Relaxed structures: CoCu3In6

One point defect at a time was put into CoCu3In6: Co interstitial; Cu interstitial. The perfect cell has 30 atoms. Its lattice was held, and the atoms relaxed.

CoCu3In6 (P3m1), relaxed in PBEsol:
{"group": "P3m1", "cell": {"a": 4.452, "c": 10.63}, "sites": [["Co", "1a", 0, 0, 0.999], ["Cu", "1a", 0, 0, 0.4938], ["Cu", "1b", "1/3", "2/3", 0.1379], ["Cu", "1b", "1/3", "2/3", 0.6381], ["In", "1a", 0, 0, 0.2402], ["In", "1a", 0, 0, 0.7513], ["In", "1b", "1/3", "2/3", 0.3868], ["In", "1b", "1/3", "2/3", 0.8913], ["In", "1c", "2/3", "1/3", 0.0472], ["In", "1c", "2/3", "1/3", 0.5687]]}

CoCu3In6 (P3m1), relaxed in r2SCAN+rVV10:
{"group": "P3m1", "cell": {"a": 4.452, "c": 10.641}, "sites": [["Co", "1a", 0, 0, 0.0015], ["Cu", "1a", 0, 0, 0.5069], ["Cu", "1b", "1/3", "2/3", 0.3614], ["Cu", "1b", "1/3", "2/3", 0.8615], ["In", "1a", 0, 0, 0.2489], ["In", "1a", 0, 0, 0.7603], ["In", "1b", "1/3", "2/3", 0.1082], ["In", "1b", "1/3", "2/3", 0.613], ["In", "1c", "2/3", "1/3", 0.4311], ["In", "1c", "2/3", "1/3", 0.9529]]}

A neutral Co interstitial in CoCu3In6 (P3m1), 30-atom cell, spin-polarized, relaxed in r2SCAN:
{"group": "P31m", "cell": {"a": 7.755, "c": 10.687}, "sites": [["Co", "1a", 0, 0, 0.1857], ["Co", "3c", 0, 0.67, 0.9977], ["Cu", "3c", 0, 0.3263, 0.3532], ["Cu", "3c", 0, 0.3345, 0.8523], ["Cu", "3c", 0, 0.6644, 0.5048], ["In", "1a", 0, 0, 0.4382], ["In", "1a", 0, 0, 0.9316], ["In", "2b", "1/3", "2/3", 0.4239], ["In", "2b", "1/3", "2/3", 0.9468], ["In", "3c", 0, 0.3339, 0.6057], ["In", "3c", 0, 0.334, 0.0985], ["In", "3c", 0, 0.6565, 0.246], ["In", "3c", 0, 0.6654, 0.7555]]}

A neutral Co interstitial in CoCu3In6 (P3m1), 30-atom cell, spin-polarized, relaxed in PBEsol:
{"group": "P31m", "cell": {"a": 7.712, "c": 10.63}, "sites": [["Co", "1a", 0, 0, 0.1842], ["Co", "3c", 0, 0.3318, 0.9956], ["Cu", "3c", 0, 0.3348, 0.5041], ["Cu", "3c", 0, 0.6652, 0.8539], ["Cu", "3c", 0, 0.6701, 0.3549], ["In", "1a", 0, 0, 0.4331], ["In", "1a", 0, 0, 0.9344], ["In", "2b", "1/3", "2/3", 0.4234], ["In", "2b", "1/3", "2/3", 0.9481], ["In", "3c", 0, 0.3344, 0.7545], ["In", "3c", 0, 0.3413, 0.245], ["In", "3c", 0, 0.6666, 0.6062], ["In", "3c", 0, 0.6676, 0.1002]]}

A neutral Co interstitial in CoCu3In6 (P3m1), 30-atom cell, spin-polarized, relaxed in r2SCAN+rVV10:
{"group": "P31m", "cell": {"a": 7.711, "c": 10.641}, "sites": [["Co", "1a", 0, 0, 0.1854], ["Co", "3c", 0, 0.6703, 0.9979], ["Cu", "3c", 0, 0.3261, 0.3533], ["Cu", "3c", 0, 0.3346, 0.8524], ["Cu", "3c", 0, 0.6645, 0.5047], ["In", "1a", 0, 0, 0.4384], ["In", "1a", 0, 0, 0.9311], ["In", "2b", "1/3", "2/3", 0.4238], ["In", "2b", "1/3", "2/3", 0.9464], ["In", "3c", 0, 0.3341, 0.6058], ["In", "3c", 0, 0.3344, 0.0987], ["In", "3c", 0, 0.6563, 0.2462], ["In", "3c", 0, 0.6655, 0.7553]]}

A neutral Cu interstitial in CoCu3In6 (P3m1), 30-atom cell, relaxed in r2SCAN:
{"group": "P31m", "cell": {"a": 7.755, "c": 10.687}, "sites": [["Co", "3c", 0, 0.6671, 0.0053], ["Cu", "1a", 0, 0, 0.646], ["Cu", "3c", 0, 0.3364, 0.3619], ["Cu", "3c", 0, 0.3378, 0.8636], ["Cu", "3c", 0, 0.6834, 0.5103], ["In", "1a", 0, 0, 0.3991], ["In", "1a", 0, 0, 0.9521], ["In", "2b", "1/3", "2/3", 0.4344], ["In", "2b", "1/3", "2/3", 0.9581], ["In", "3c", 0, 0.3274, 0.1091], ["In", "3c", 0, 0.3502, 0.6138], ["In", "3c", 0, 0.6582, 0.2504], ["In", "3c", 0, 0.6705, 0.7654]]}

A neutral Cu interstitial in CoCu3In6 (P3m1), 30-atom cell, relaxed in PBEsol:
{"group": "P31m", "cell": {"a": 7.712, "c": 10.63}, "sites": [["Co", "3c", 0, 0.3329, 0.005], ["Cu", "1a", 0, 0, 0.6433], ["Cu", "3c", 0, 0.3138, 0.5096], ["Cu", "3c", 0, 0.6609, 0.8645], ["Cu", "3c", 0, 0.6637, 0.363], ["In", "1a", 0, 0, 0.3952], ["In", "1a", 0, 0, 0.9499], ["In", "2b", "1/3", "2/3", 0.4355], ["In", "2b", "1/3", "2/3", 0.9582], ["In", "3c", 0, 0.3283, 0.7648], ["In", "3c", 0, 0.3441, 0.2506], ["In", "3c", 0, 0.6484, 0.6143], ["In", "3c", 0, 0.6747, 0.11]]}

A neutral Cu interstitial in CoCu3In6 (P3m1), 30-atom cell, relaxed in r2SCAN+rVV10:
{"group": "P31m", "cell": {"a": 7.711, "c": 10.641}, "sites": [["Co", "3c", 0, 0.6671, 0.0055], ["Cu", "1a", 0, 0, 0.6477], ["Cu", "3c", 0, 0.3363, 0.3619], ["Cu", "3c", 0, 0.3373, 0.8635], ["Cu", "3c", 0, 0.6831, 0.5101], ["In", "1a", 0, 0, 0.3997], ["In", "1a", 0, 0, 0.9517], ["In", "2b", "1/3", "2/3", 0.4343], ["In", "2b", "1/3", "2/3", 0.9574], ["In", "3c", 0, 0.3277, 0.1093], ["In", "3c", 0, 0.3502, 0.6138], ["In", "3c", 0, 0.6584, 0.2506], ["In", "3c", 0, 0.67, 0.7652]]}
